Relaxed crystal structures

CoC (R-3m), relaxed in r2SCAN+rVV10:
{"group": "R-3m", "cell": {"a": 2.452, "c": 47.535}, "sites": [["Co", "6c", 0, 0, 0.1043], ["Co", "6c", 0, 0, 0.1885], ["C", "6c", 0, 0, 0.0352], ["C", "6c", 0, 0, 0.3685]]}

CoC (P-3m1), relaxed in r2SCAN+rVV10:
{"group": "P-3m1", "cell": {"a": 2.486, "c": 13.438}, "sites": [["C", "2c", 0, 0, 0.1195], ["C", "2d", "1/3", "2/3", 0.1211], ["Co", "2c", 0, 0, 0.2806], ["Co", "2d", "2/3", "1/3", 0.4235]]}

CoC (F-43m), relaxed in r2SCAN+rVV10:
{"group": "F-43m", "cell": {"a": 4.224}, "sites": [["Co", "4a", 0, 0, 0], ["C", "4c", 0.25, 0.25, 0.25]]}

CoC (P63/mmc), relaxed in r2SCAN+rVV10:
{"group": "P6_3/mmc", "cell": {"a": 2.731, "c": 4.909}, "sites": [["Co", "2a", 0, 0, 0], ["C", "2c", "1/3", "2/3", 0.25]]}

CoC (Fm-3m), relaxed in r2SCAN+rVV10:
{"group": "Fm-3m", "cell": {"a": 3.976}, "sites": [["Co", "4a", 0, 0, 0], ["C", "4b", 0.5, 0.5, 0.5]]}

CoC (Cmcm), relaxed in r2SCAN+rVV10:
{"group": "Cmcm", "cell": {"a": 3.559, "b": 7.248, "c": 2.537}, "sites": [["Co", "4c", 0, 0.1713, 0.25], ["C", "4c", 0, 0.447, 0.25]]}

CoC (P-3m1), relaxed in r2SCAN+rVV10:
{"group": "P-3m1", "cell": {"a": 2.467, "c": 57.845}, "sites": [["C", "2c", 0, 0, 0.0289], ["C", "2d", "1/3", "2/3", 0.0289], ["C", "2c", 0, 0, 0.0866], ["C", "2d", "2/3", "1/3", 0.0866], ["C", "2c", 0, 0, 0.1442], ["C", "2d", "1/3", "2/3", 0.1442], ["C", "2c", 0, 0, 0.2009], ["C", "2d", "2/3", "1/3", 0.2012], ["Co", "2c", 0, 0, 0.2387], ["Co", "2d", "1/3", "2/3", 0.2722], ["Co", "2d", "2/3", "1/3", 0.3076], ["Co", "2c", 0, 0, 0.3424], ["Co", "2d", "1/3", "2/3", 0.3775], ["Co", "2d", "2/3", "1/3", 0.4125], ["Co", "2c", 0, 0, 0.4475], ["Co", "2d", "1/3", "2/3", 0.4825]]}

CoC (P-3m1), relaxed in r2SCAN+rVV10:
{"group": "P-3m1", "cell": {"a": 2.465, "c": 87.405}, "sites": [["C", "2c", 0, 0, 0.0191], ["C", "2d", "1/3", "2/3", 0.0191], ["C", "2c", 0, 0, 0.0573], ["C", "2d", "2/3", "1/3", 0.0573], ["C", "2c", 0, 0, 0.0955], ["C", "2d", "1/3", "2/3", 0.0955], ["C", "2d", "1/3", "2/3", 0.1337], ["C", "2d", "2/3", "1/3", 0.1337], ["C", "2c", 0, 0, 0.1718], ["C", "2d", "1/3", "2/3", 0.1718], ["C", "2d", "1/3", "2/3", 0.2094], ["C", "2d", "2/3", "1/3", 0.2095], ["Co", "2d", "1/3", "2/3", 0.2344], ["Co", "2c", 0, 0, 0.2565], ["Co", "2d", "2/3", "1/3", 0.28], ["Co", "2d", "1/3", "2/3", 0.303], ["Co", "2c", 0, 0, 0.3262], ["Co", "2d", "2/3", "1/3", 0.3494], ["Co", "2d", "1/3", "2/3", 0.3726], ["Co", "2c", 0, 0, 0.3957], ["Co", "2d", "2/3", "1/3", 0.4189], ["Co", "2d", "1/3", "2/3", 0.4421], ["Co", "2c", 0, 0, 0.4652], ["Co", "2d", "2/3", "1/3", 0.4884]]}

CrC (P63/mmc), relaxed in r2SCAN+rVV10:
{"group": "P6_3/mmc", "cell": {"a": 2.783, "c": 5.13}, "sites": [["Cr", "2a", 0, 0, 0], ["C", "2c", "1/3", "2/3", 0.25]]}

CoC (P3m1), relaxed in r2SCAN+rVV10:
{"group": "P3m1", "cell": {"a": 2.468, "c": 42.962}, "sites": [["Co", "1a", 0, 0, 0], ["Co", "1a", 0, 0, 0.0926], ["Co", "1a", 0, 0, 0.2332], ["Co", "1a", 0, 0, 0.3272], ["Co", "1a", 0, 0, 0.469], ["Co", "1b", "1/3", "2/3", 0.0447], ["Co", "1b", "1/3", "2/3", 0.1389], ["Co", "1b", "1/3", "2/3", 0.2804], ["Co", "1b", "1/3", "2/3", 0.4213], ["Co", "1c", "2/3", "1/3", 0.1864], ["Co", "1c", "2/3", "1/3", 0.3743], ["Co", "1c", "2/3", "1/3", 0.5139], ["C", "1a", 0, 0, 0.6407], ["C", "1a", 0, 0, 0.7958], ["C", "1a", 0, 0, 0.9491], ["C", "1b", "1/3", "2/3", 0.5645], ["C", "1b", "1/3", "2/3", 0.6407], ["C", "1b", "1/3", "2/3", 0.7182], ["C", "1b", "1/3", "2/3", 0.8734], ["C", "1c", "2/3", "1/3", 0.5649], ["C", "1c", "2/3", "1/3", 0.7182], ["C", "1c", "2/3", "1/3", 0.7958], ["C", "1c", "2/3", "1/3", 0.8734], ["C", "1c", "2/3", "1/3", 0.9496]]}
